Relaxed structures from a DFT study of the etch step *Hf + *OH + HBr(g) → *Hf-Br + H2O(g) (HBr turning OH into H2O) on hydroxylated monoclinic HfO2(001), with 7.6 bridging OH per nm²

They can include metastable forms and reference structures, such as a clean host or a free molecule. Learned potentials proposed many of the starting structures, and made any amorphous part.

A slab (BrH15Hf32O71), relaxed in r2SCAN+rVV10 with the first 36 atoms held:
119
Lattice="10.179 0 0 0 10.3684 0 0 0 27.5" pbc="T T F"
H 3.292 1.962 6
H 8.381 1.962 6.001
H 3.289 7.146 6
H 8.379 7.145 6
O 3.831 1.323 6.473
O 8.92 1.323 6.473
O 3.829 6.508 6.472
O 8.919 6.507 6.472
H 0.565 0.193 6.641
H 5.654 0.192 6.641
H 0.564 5.377 6.64
H 5.653 5.374 6.643
O 4.339 3.886 6.775
O 9.429 3.885 6.775
O 4.34 9.069 6.774
O 9.429 9.069 6.774
O 1.188 0.791 7.1
O 6.277 0.791 7.099
O 1.187 5.975 7.099
O 6.276 5.973 7.1
Hf 2.993 4.966 7.691
Hf 8.083 4.966 7.691
Hf 2.994 10.15 7.691
Hf 8.083 10.15 7.691
Hf 5.069 2.405 7.925
Hf 10.159 2.406 7.924
Hf 5.069 7.59 7.924
Hf 10.158 7.59 7.924
O 1.733 3.438 8.218
O 6.823 3.437 8.218
O 1.733 8.621 8.218
O 6.823 8.621 8.218
O 3.591 1.225 9.029
O 8.681 1.225 9.029
O 3.591 6.409 9.028
O 8.681 6.409 9.028
O 4.031 3.883 9.315
O 9.124 3.886 9.309
O 4.037 9.07 9.314
O 9.115 9.065 9.338
O 0.823 1.627 9.821
O 5.909 1.642 9.824
O 0.827 6.816 9.809
O 5.906 6.828 9.833
Hf 2.46 2.768 10.203
Hf 7.553 2.773 10.197
Hf 2.459 7.959 10.195
Hf 7.539 7.961 10.222
Hf 9.786 5.417 10.647
Hf 4.719 0.217 10.656
Hf 9.788 0.223 10.661
Hf 4.699 5.399 10.652
O 6.381 4.25 10.949
O 1.283 4.247 10.951
O 1.278 9.417 10.966
O 6.413 9.459 10.964
O 3.149 1.329 11.596
O 8.227 1.338 11.595
O 3.137 6.523 11.59
O 8.222 6.527 11.607
O 3.612 3.849 11.888
O 8.711 3.863 11.866
O 3.62 9.034 11.875
O 8.712 9.056 11.982
O 0.401 0.949 12.489
O 5.482 0.915 12.519
O 0.388 6.144 12.489
O 5.458 6.092 12.515
Hf 2.043 4.941 12.823
Hf 7.143 4.946 12.821
Hf 2.05 10.13 12.826
Hf 7.164 10.16 12.885
Hf 9.397 2.422 13.236
Hf 4.265 7.569 13.237
Hf 4.278 2.377 13.268
Hf 9.392 7.568 13.316
O 5.932 3.523 13.636
O 5.964 8.678 13.587
O 0.853 3.553 13.65
O 0.823 8.752 13.687
O 2.715 1.248 14.168
O 7.865 1.324 14.163
O 2.716 6.434 14.158
O 7.781 6.464 14.182
O 8.266 3.969 14.439
O 3.18 9.089 14.441
O 3.173 3.903 14.475
O 8.245 9.154 14.723
O 5.037 1.685 15.184
O 10.157 1.725 15.158
O 10.155 6.812 15.178
O 4.999 6.881 15.206
Hf 6.765 2.729 15.497
Hf 1.685 7.915 15.543
Hf 6.688 7.903 15.477
Hf 1.704 2.76 15.59
Hf 3.787 0.182 15.794
Hf 3.736 5.371 15.802
Hf 8.821 5.418 15.829
Hf 8.983 0.361 15.936
O 5.544 4.339 16.344
O 0.436 4.356 16.362
O 0.333 9.303 16.435
O 5.658 9.527 16.381
O 7.306 1.137 16.624
H 6.282 10.293 16.595
O 2.574 1.37 16.706
O 2.447 6.5 16.723
O 7.647 6.728 16.747
O 7.958 3.812 16.979
H 6.099 4.707 17.047
H 1.027 4.857 16.951
O 2.887 9.053 16.995
O 2.871 3.903 17.061
H 0.77 9.674 17.222
H 3.355 3.224 17.541
H 8.478 3.236 17.566
H 3.324 8.435 17.585
Br 9.812 1.229 18.355

A slab (BrH15Hf32O71), relaxed in r2SCAN+rVV10 with the first 36 atoms held:
119
Lattice="10.179 0 0 0 10.3684 0 0 0 27.5" pbc="T T F"
H 3.292 1.962 6
H 8.381 1.962 6.001
H 3.289 7.146 6
H 8.379 7.145 6
O 3.831 1.323 6.473
O 8.92 1.323 6.473
O 3.829 6.508 6.472
O 8.919 6.507 6.472
H 0.565 0.193 6.641
H 5.654 0.192 6.641
H 0.564 5.377 6.64
H 5.653 5.374 6.643
O 4.339 3.886 6.775
O 9.429 3.885 6.775
O 4.34 9.069 6.774
O 9.429 9.069 6.774
O 1.188 0.791 7.1
O 6.277 0.791 7.099
O 1.187 5.975 7.099
O 6.276 5.973 7.1
Hf 2.993 4.966 7.691
Hf 8.083 4.966 7.691
Hf 2.994 10.15 7.691
Hf 8.083 10.15 7.691
Hf 5.069 2.405 7.925
Hf 10.159 2.406 7.924
Hf 5.069 7.59 7.924
Hf 10.158 7.59 7.924
O 1.733 3.438 8.218
O 6.823 3.437 8.218
O 1.733 8.621 8.218
O 6.823 8.621 8.218
O 3.591 1.225 9.029
O 8.681 1.225 9.029
O 3.591 6.409 9.028
O 8.681 6.409 9.028
O 4.029 3.883 9.314
O 9.124 3.889 9.315
O 4.035 9.069 9.31
O 9.12 9.069 9.319
O 0.824 1.627 9.819
O 5.91 1.639 9.827
O 0.823 6.812 9.824
O 5.907 6.824 9.823
Hf 2.46 2.767 10.201
Hf 7.555 2.771 10.204
Hf 2.465 7.95 10.2
Hf 7.542 7.962 10.205
Hf 4.7 5.401 10.65
Hf 4.71 0.216 10.656
Hf 9.79 0.222 10.656
Hf 9.783 5.411 10.659
O 6.385 4.248 10.946
O 1.272 4.237 10.964
O 1.279 9.415 10.964
O 6.391 9.444 10.961
O 3.128 1.325 11.603
O 8.224 1.327 11.607
O 3.135 6.512 11.592
O 8.22 6.521 11.6
O 3.603 3.843 11.881
O 8.713 3.841 11.883
O 3.623 9.029 11.867
O 8.707 9.04 11.901
O 0.388 0.936 12.501
O 5.462 0.918 12.517
O 0.373 6.135 12.534
O 5.481 6.102 12.489
Hf 2.035 4.924 12.818
Hf 7.148 4.953 12.811
Hf 2.05 10.113 12.82
Hf 7.161 10.163 12.854
Hf 4.257 2.377 13.268
Hf 9.387 2.386 13.29
Hf 4.326 7.583 13.25
Hf 9.348 7.611 13.282
O 5.893 3.549 13.619
O 5.983 8.696 13.62
O 0.816 3.557 13.684
O 0.813 8.754 13.68
O 2.737 6.415 14.145
O 2.654 1.238 14.186
O 7.785 1.346 14.193
O 7.808 6.493 14.173
O 8.224 3.975 14.432
O 3.23 9.044 14.427
O 3.148 3.903 14.478
O 8.269 9.199 14.511
O 4.971 1.703 15.164
O 10.116 1.682 15.24
O 5.052 6.881 15.184
O 10.084 6.931 15.287
Hf 1.715 7.789 15.418
Hf 6.679 2.788 15.498
Hf 6.764 7.934 15.538
Hf 1.661 2.785 15.607
Hf 3.667 0.223 15.773
Hf 3.781 5.388 15.8
Hf 8.806 5.379 15.813
Hf 8.714 0.347 15.961
O 0.441 4.386 16.394
O 5.547 4.383 16.38
O 5.41 9.496 16.382
O 1.966 9.433 16.588
O 7.185 1.242 16.682
O 7.408 6.405 16.703
O 2.581 6.619 16.723
O 2.656 1.528 16.779
H 6.19 5.005 16.794
H 6.021 10.165 16.768
O 8.008 3.755 16.939
O 8.068 8.956 16.927
H 1.033 4.822 17.03
O 2.843 4.004 17.075
H 1.462 9.895 17.287
H 8.478 3.175 17.547
H 3.311 3.302 17.539
H 8.083 8.824 17.878
Br 9.974 0.69 18.296

A slab (BrH15Hf32O71), relaxed in r2SCAN+rVV10 with the first 36 atoms held:
119
Lattice="10.179 0 0 0 10.3684 0 0 0 27.5" pbc="T T F"
H 3.292 1.962 6
H 8.381 1.962 6.001
H 3.289 7.146 6
H 8.379 7.145 6
O 3.831 1.323 6.473
O 8.92 1.324 6.473
O 3.829 6.508 6.472
O 8.919 6.507 6.472
H 0.565 0.193 6.641
H 5.654 0.192 6.641
H 0.564 5.377 6.64
H 5.653 5.374 6.643
O 4.339 3.886 6.775
O 9.429 3.885 6.775
O 4.34 9.07 6.774
O 9.429 9.07 6.774
O 1.188 0.791 7.1
O 6.277 0.791 7.099
O 1.187 5.975 7.099
O 6.276 5.973 7.1
Hf 2.993 4.966 7.691
Hf 8.083 4.966 7.691
Hf 2.994 10.15 7.691
Hf 8.083 10.15 7.691
Hf 5.069 2.406 7.925
Hf 10.158 2.406 7.924
Hf 5.069 7.59 7.924
Hf 10.158 7.59 7.924
O 1.733 3.438 8.218
O 6.823 3.437 8.218
O 1.733 8.621 8.218
O 6.823 8.621 8.218
O 3.591 1.225 9.029
O 8.681 1.225 9.029
O 3.592 6.409 9.028
O 8.681 6.409 9.028
O 4.034 3.886 9.311
O 9.125 3.887 9.31
O 4.037 9.072 9.309
O 9.12 9.072 9.325
O 0.811 1.646 9.841
O 5.904 1.645 9.835
O 0.815 6.83 9.832
O 5.903 6.832 9.835
Hf 2.464 2.77 10.202
Hf 7.554 2.771 10.201
Hf 2.461 7.96 10.199
Hf 7.547 7.957 10.21
Hf 4.706 0.216 10.656
Hf 9.787 0.221 10.663
Hf 4.7 5.399 10.651
Hf 9.789 5.404 10.65
O 1.3 4.261 10.941
O 6.391 4.263 10.938
O 1.3 9.451 10.942
O 6.398 9.449 10.954
O 3.137 1.327 11.6
O 8.22 1.332 11.597
O 3.131 6.515 11.592
O 8.222 6.516 11.594
O 3.623 3.838 11.875
O 8.714 3.844 11.871
O 3.626 9.025 11.867
O 8.71 9.034 11.925
O 0.363 0.902 12.546
O 5.456 0.893 12.539
O 0.358 6.081 12.529
O 5.45 6.082 12.527
Hf 2.055 4.945 12.815
Hf 7.146 4.952 12.813
Hf 2.057 10.129 12.822
Hf 7.146 10.13 12.849
Hf 4.287 2.392 13.271
Hf 9.381 2.412 13.263
Hf 4.281 7.582 13.252
Hf 9.385 7.572 13.286
O 0.868 3.509 13.622
O 5.955 3.501 13.611
O 0.881 8.66 13.593
O 5.973 8.662 13.613
O 2.709 1.274 14.176
O 7.828 1.278 14.164
O 2.717 6.455 14.16
O 7.8 6.468 14.161
O 3.176 3.937 14.44
O 8.264 3.958 14.432
O 3.194 9.124 14.425
O 8.259 9.119 14.572
O 4.989 6.938 15.243
O 5.007 1.745 15.254
O 10.075 1.813 15.285
O 10.098 6.926 15.257
Hf 6.762 2.771 15.533
Hf 1.694 7.933 15.523
Hf 6.727 7.901 15.542
Hf 1.692 2.77 15.554
Hf 3.751 0.211 15.791
Hf 8.886 0.266 15.807
Hf 3.746 5.388 15.791
Hf 8.837 5.395 15.794
O 0.595 9.657 16.149
O 0.489 4.4 16.343
O 5.564 4.393 16.327
O 5.606 9.581 16.32
O 2.439 1.323 16.727
O 7.462 1.293 16.688
H 6.196 5.026 16.74
O 7.396 6.405 16.665
O 2.412 6.478 16.712
H 6.22 10.233 16.727
H 1.1 5.007 16.808
H 1.145 10.171 16.77
O 8.016 3.836 16.982
O 2.921 3.86 17.005
O 2.931 9.025 16.982
H 3.442 3.212 17.484
H 8.524 3.205 17.496
H 3.416 8.402 17.528
Br 8.299 8.974 17.843

A slab (BrH15Hf32O71), relaxed in r2SCAN+rVV10 with the first 36 atoms held:
119
Lattice="10.179 0 0 0 10.3684 0 0 0 27.5" pbc="T T F"
H 3.29 1.96 6
H 8.38 1.96 6
H 3.29 7.15 6
H 8.38 7.15 6
O 3.83 1.32 6.47
O 8.92 1.32 6.47
O 3.83 6.51 6.47
O 8.92 6.51 6.47
H 0.56 0.19 6.64
H 5.65 0.19 6.64
H 0.56 5.38 6.64
H 5.65 5.37 6.64
O 4.34 3.89 6.77
O 9.43 3.88 6.77
O 4.34 9.07 6.77
O 9.43 9.07 6.77
O 1.19 0.79 7.1
O 6.28 0.79 7.1
O 1.19 5.98 7.1
O 6.28 5.97 7.1
Hf 2.99 4.97 7.69
Hf 8.08 4.97 7.69
Hf 2.99 10.15 7.69
Hf 8.08 10.15 7.69
Hf 5.07 2.41 7.92
Hf 10.16 2.41 7.92
Hf 5.07 7.59 7.92
Hf 10.16 7.59 7.92
O 1.73 3.44 8.22
O 6.82 3.44 8.22
O 1.73 8.62 8.22
O 6.82 8.62 8.22
O 3.59 1.22 9.03
O 8.68 1.22 9.03
O 3.59 6.41 9.03
O 8.68 6.41 9.03
O 4.033 3.885 9.307
O 9.123 3.887 9.306
O 4.037 9.069 9.307
O 9.119 9.069 9.323
O 0.811 1.646 9.84
O 5.902 1.646 9.833
O 0.816 6.827 9.831
O 5.903 6.829 9.832
Hf 2.464 2.767 10.202
Hf 7.554 2.769 10.2
Hf 2.461 7.958 10.199
Hf 7.548 7.956 10.21
Hf 4.7 5.398 10.65
Hf 9.79 5.402 10.649
Hf 4.706 0.214 10.653
Hf 9.787 0.219 10.661
O 1.3 4.259 10.94
O 6.391 4.261 10.938
O 1.299 9.449 10.941
O 6.397 9.449 10.952
O 3.136 1.325 11.599
O 8.22 1.33 11.597
O 3.13 6.512 11.592
O 8.222 6.514 11.593
O 3.624 3.836 11.873
O 8.714 3.841 11.869
O 3.626 9.023 11.865
O 8.709 9.032 11.924
O 0.362 0.9 12.545
O 5.456 0.891 12.538
O 0.358 6.08 12.528
O 5.45 6.081 12.526
Hf 2.055 4.943 12.814
Hf 7.146 4.95 12.812
Hf 2.057 10.128 12.82
Hf 7.145 10.129 12.847
Hf 4.287 2.391 13.27
Hf 9.381 2.41 13.262
Hf 4.281 7.58 13.251
Hf 9.385 7.571 13.285
O 0.868 3.507 13.621
O 5.955 3.499 13.61
O 0.881 8.66 13.593
O 5.973 8.66 13.611
O 2.709 1.273 14.174
O 7.828 1.276 14.163
O 2.716 6.454 14.16
O 7.801 6.467 14.16
O 3.177 3.937 14.438
O 8.264 3.957 14.431
O 3.193 9.123 14.423
O 8.259 9.118 14.57
O 4.989 6.937 15.241
O 5.007 1.745 15.254
O 10.075 1.81 15.282
O 10.097 6.926 15.259
Hf 6.762 2.769 15.533
Hf 1.693 7.932 15.523
Hf 6.728 7.898 15.54
Hf 1.692 2.767 15.551
Hf 3.751 0.209 15.789
Hf 8.886 0.264 15.806
Hf 3.746 5.387 15.79
Hf 8.837 5.393 15.793
O 0.594 9.656 16.152
O 0.49 4.398 16.341
O 5.564 4.392 16.325
O 5.605 9.579 16.316
O 2.434 1.317 16.724
O 7.463 1.292 16.688
H 6.197 5.028 16.733
O 7.392 6.398 16.662
O 2.411 6.477 16.712
H 6.218 10.23 16.725
H 1.101 5.005 16.805
H 1.15 10.182 16.759
O 8.017 3.834 16.982
O 2.922 3.856 17.001
O 2.936 9.022 16.98
H 3.444 3.21 17.483
H 8.525 3.2 17.492
H 3.422 8.396 17.521
Br 8.287 8.967 17.837

A slab (BrH17Hf32O72), relaxed in r2SCAN+rVV10 with the first 36 atoms held:
122
Lattice="10.179 0 0 0 10.3684 0 0 0 27.5" pbc="T T F"
H 3.292 1.962 6
H 8.381 1.962 6.001
H 3.289 7.146 6
H 8.379 7.145 6
O 3.831 1.323 6.473
O 8.92 1.323 6.473
O 3.829 6.508 6.472
O 8.919 6.507 6.472
H 0.565 0.193 6.641
H 5.654 0.192 6.641
H 0.564 5.377 6.64
H 5.653 5.374 6.643
O 4.339 3.886 6.775
O 9.429 3.885 6.775
O 4.34 9.069 6.774
O 9.429 9.069 6.774
O 1.188 0.791 7.1
O 6.277 0.791 7.099
O 1.187 5.975 7.099
O 6.276 5.973 7.1
Hf 2.993 4.966 7.691
Hf 8.083 4.966 7.691
Hf 2.994 10.15 7.691
Hf 8.083 10.15 7.691
Hf 5.069 2.405 7.925
Hf 10.159 2.406 7.924
Hf 5.069 7.59 7.924
Hf 10.158 7.59 7.924
O 1.733 3.438 8.218
O 6.823 3.437 8.218
O 1.733 8.621 8.218
O 6.823 8.621 8.218
O 3.591 1.225 9.029
O 8.681 1.225 9.029
O 3.591 6.409 9.028
O 8.681 6.409 9.028
O 4.033 3.887 9.313
O 9.124 3.887 9.312
O 4.034 9.072 9.311
O 9.123 9.071 9.314
O 0.815 1.641 9.834
O 5.904 1.645 9.835
O 0.817 6.824 9.831
O 5.904 6.828 9.835
Hf 2.462 2.771 10.204
Hf 7.553 2.771 10.202
Hf 2.462 7.956 10.201
Hf 7.551 7.956 10.203
Hf 4.7 0.218 10.655
Hf 9.788 0.219 10.656
Hf 4.699 5.401 10.655
Hf 9.79 5.402 10.654
O 6.387 4.258 10.945
O 1.294 9.439 10.949
O 6.391 9.449 10.944
O 1.296 4.255 10.952
O 3.131 1.328 11.597
O 8.218 1.327 11.599
O 3.129 6.511 11.597
O 8.221 6.511 11.594
O 3.621 3.84 11.881
O 8.713 3.838 11.877
O 3.623 9.023 11.873
O 8.712 9.025 11.885
O 0.365 0.91 12.531
O 5.45 0.902 12.538
O 0.366 6.093 12.531
O 5.45 6.084 12.53
Hf 2.055 4.948 12.825
Hf 7.146 4.949 12.816
Hf 2.056 10.133 12.818
Hf 7.145 10.132 12.823
Hf 4.286 2.402 13.276
Hf 9.377 2.399 13.275
Hf 4.287 7.582 13.266
Hf 9.382 7.584 13.275
O 0.854 3.514 13.636
O 5.949 3.511 13.627
O 0.857 8.702 13.634
O 5.963 8.674 13.606
O 2.707 1.285 14.171
O 7.803 1.278 14.175
O 2.714 6.468 14.173
O 7.804 6.465 14.164
O 8.259 3.945 14.436
O 3.171 3.952 14.447
O 3.175 9.134 14.43
O 8.265 9.127 14.462
O 4.992 1.773 15.27
O 10.086 1.752 15.279
O 5.002 6.942 15.261
O 10.098 6.935 15.262
Hf 6.763 2.766 15.541
Hf 1.688 7.942 15.545
Hf 6.761 7.937 15.532
Hf 1.678 2.762 15.553
Hf 3.742 0.219 15.784
Hf 8.83 0.218 15.802
Hf 3.747 5.403 15.804
Hf 8.848 5.393 15.784
O 5.574 4.4 16.342
O 5.597 9.623 16.272
O 0.483 4.396 16.35
O 0.462 9.56 16.361
O 2.396 1.297 16.72
O 7.462 1.28 16.718
O 2.379 6.466 16.716
O 7.522 6.489 16.705
H 6.209 10.279 16.675
H 1.105 5.008 16.795
H 6.184 4.985 16.833
H 1.085 10.153 16.828
O 2.923 3.85 17.003
O 8.007 3.843 16.987
O 2.935 9.031 16.974
O 7.982 9.027 17.054
H 8.609 8.369 17.372
H 3.451 3.206 17.481
H 8.527 3.217 17.496
H 3.467 8.45 17.53
H 6.51 8.379 18.471
Br 5.431 7.701 19.141
